Relaxed structures from a DFT study of Al (Fm-3m); in tension along [110]

They can include metastable forms, forms that only their symmetry keeps from distorting, and reference structures, such as a clean host or a free molecule. Many lattices were held, and may come from another functional.

The crystal (Al), relaxed in r2SCAN with its tensile strain held at 1% and its other strains free:
{"group": "Immm", "cell": {"a": 2.814, "b": 2.848, "c": 3.974}, "sites": [["Al", "2a", 0, 0, 0]]}

The crystal (Al), relaxed in r2SCAN with its tensile strain held at 2.5% and its other strains free:
{"group": "Immm", "cell": {"a": 2.806, "b": 2.891, "c": 3.952}, "sites": [["Al", "2a", 0, 0, 0]]}

The crystal (Al), relaxed in r2SCAN with its tensile strain held at 5% and its other strains free:
{"group": "Immm", "cell": {"a": 2.794, "b": 2.961, "c": 3.917}, "sites": [["Al", "2a", 0, 0, 0]]}

The crystal (Al), relaxed in r2SCAN with its tensile strain held at 7.5% and its other strains free:
{"group": "Immm", "cell": {"a": 2.784, "b": 3.032, "c": 3.875}, "sites": [["Al", "2a", 0, 0, 0]]}

The crystal (Al), relaxed in r2SCAN with its tensile strain held at 10% and its other strains free:
{"group": "Immm", "cell": {"a": 2.776, "b": 3.102, "c": 3.827}, "sites": [["Al", "2a", 0, 0, 0]]}

The crystal (Al), relaxed in r2SCAN with its tensile strain held at 15% and its other strains free:
{"group": "Immm", "cell": {"a": 2.756, "b": 3.243, "c": 3.729}, "sites": [["Al", "2a", 0, 0, 0]]}

The crystal (Al), relaxed in r2SCAN with its tensile strain held at 17.5% and its other strains free:
{"group": "Immm", "cell": {"a": 2.746, "b": 3.314, "c": 3.675}, "sites": [["Al", "2a", 0, 0, 0]]}

The crystal (Al), relaxed in r2SCAN with its tensile strain held at 12.5% and its other strains free:
{"group": "Immm", "cell": {"a": 2.768, "b": 3.173, "c": 3.775}, "sites": [["Al", "2a", 0, 0, 0]]}

The crystal (Al), relaxed in PBEsol with its tensile strain held at 1% and its other strains free:
{"group": "Immm", "cell": {"a": 2.833, "b": 2.868, "c": 3.999}, "sites": [["Al", "2a", 0, 0, 0]]}

The crystal (Al), relaxed in PBEsol with its tensile strain held at 2.5% and its other strains free:
{"group": "Immm", "cell": {"a": 2.825, "b": 2.911, "c": 3.974}, "sites": [["Al", "2a", 0, 0, 0]]}

The crystal (Al), relaxed in PBEsol with its tensile strain held at 5% and its other strains free:
{"group": "Immm", "cell": {"a": 2.813, "b": 2.982, "c": 3.935}, "sites": [["Al", "2a", 0, 0, 0]]}

The crystal (Al), relaxed in PBEsol with its tensile strain held at 7.5% and its other strains free:
{"group": "Immm", "cell": {"a": 2.802, "b": 3.053, "c": 3.892}, "sites": [["Al", "2a", 0, 0, 0]]}

The crystal (Al), relaxed in PBEsol with its tensile strain held at 10% and its other strains free:
{"group": "Immm", "cell": {"a": 2.794, "b": 3.124, "c": 3.842}, "sites": [["Al", "2a", 0, 0, 0]]}

The crystal (Al), relaxed in PBEsol with its tensile strain held at 12.5% and its other strains free:
{"group": "Immm", "cell": {"a": 2.785, "b": 3.195, "c": 3.795}, "sites": [["Al", "2a", 0, 0, 0]]}

The crystal (Al), relaxed in PBEsol with its tensile strain held at 17.5% and its other strains free:
{"group": "Immm", "cell": {"a": 2.762, "b": 3.337, "c": 3.698}, "sites": [["Al", "2a", 0, 0, 0]]}

The crystal (Al), relaxed in PBEsol with its tensile strain held at 16.25% and its other strains free:
{"group": "Immm", "cell": {"a": 2.767, "b": 3.301, "c": 3.725}, "sites": [["Al", "2a", 0, 0, 0]]}

The crystal (Al), relaxed in PBEsol with its tensile strain held at 13.85% and its other strains free:
{"group": "Immm", "cell": {"a": 2.778, "b": 3.233, "c": 3.769}, "sites": [["Al", "2a", 0, 0, 0]]}

The crystal (Al), relaxed in PBEsol with its tensile strain held at 15% and its other strains free:
{"group": "Immm", "cell": {"a": 2.773, "b": 3.266, "c": 3.748}, "sites": [["Al", "2a", 0, 0, 0]]}

The crystal (Al), relaxed in RPBE with its tensile strain held at 1% and its other strains free:
{"group": "Immm", "cell": {"a": 2.866, "b": 2.901, "c": 4.045}, "sites": [["Al", "2a", 0, 0, 0]]}

The crystal (Al), relaxed in RPBE with its tensile strain held at 2.5% and its other strains free:
{"group": "Immm", "cell": {"a": 2.857, "b": 2.944, "c": 4.02}, "sites": [["Al", "2a", 0, 0, 0]]}

The crystal (Al), relaxed in RPBE with its tensile strain held at 5% and its other strains free:
{"group": "Immm", "cell": {"a": 2.844, "b": 3.016, "c": 3.98}, "sites": [["Al", "2a", 0, 0, 0]]}

The crystal (Al), relaxed in RPBE with its tensile strain held at 7.5% and its other strains free:
{"group": "Immm", "cell": {"a": 2.832, "b": 3.088, "c": 3.94}, "sites": [["Al", "2a", 0, 0, 0]]}

The crystal (Al), relaxed in RPBE with its tensile strain held at 10% and its other strains free:
{"group": "Immm", "cell": {"a": 2.822, "b": 3.16, "c": 3.892}, "sites": [["Al", "2a", 0, 0, 0]]}

The crystal (Al), relaxed in RPBE with its tensile strain held at 12.5% and its other strains free:
{"group": "Immm", "cell": {"a": 2.812, "b": 3.231, "c": 3.845}, "sites": [["Al", "2a", 0, 0, 0]]}

The crystal (Al), relaxed in RPBE with its tensile strain held at 17.5% and its other strains free:
{"group": "Immm", "cell": {"a": 2.788, "b": 3.375, "c": 3.75}, "sites": [["Al", "2a", 0, 0, 0]]}

The crystal (Al), relaxed in RPBE with its tensile strain held at 16.25% and its other strains free:
{"group": "Immm", "cell": {"a": 2.794, "b": 3.339, "c": 3.776}, "sites": [["Al", "2a", 0, 0, 0]]}

The crystal (Al), relaxed in RPBE with its tensile strain held at 15% and its other strains free:
{"group": "Immm", "cell": {"a": 2.8, "b": 3.303, "c": 3.799}, "sites": [["Al", "2a", 0, 0, 0]]}
